Relaxed structures from a DFT study of gaseous PbOF; name: fluorooxolead

They can include metastable forms and fragments. An ion may have rearranged or come apart. Learned potentials proposed many of the starting structures.

The neutral form of PbOF (1 F, 1 O and 1 Pb atoms, doublet), relaxed in ωB97X-D3(BJ):
3
pbc="F F F"
Pb 0.422 0.785 0.316
O -1.478 -0.072 0.598
F 1.056 -0.714 -0.914

The cation of PbOF (1 F, 1 O and 1 Pb atoms, charge +1, singlet), relaxed in ωB97X-D3(BJ):
3
pbc="F F F"
Pb 1.319 0.157 -0.467
O -0.479 0.56 0.547
F -0.84 -0.717 -0.079

The anion of PbOF (1 F, 1 O and 1 Pb atoms, charge -1, singlet), relaxed in ωB97X-D3(BJ):
3
pbc="F F F"
Pb -0.361 0.235 0.735
O 1.288 0.992 0.035
F -0.927 -1.227 -0.77
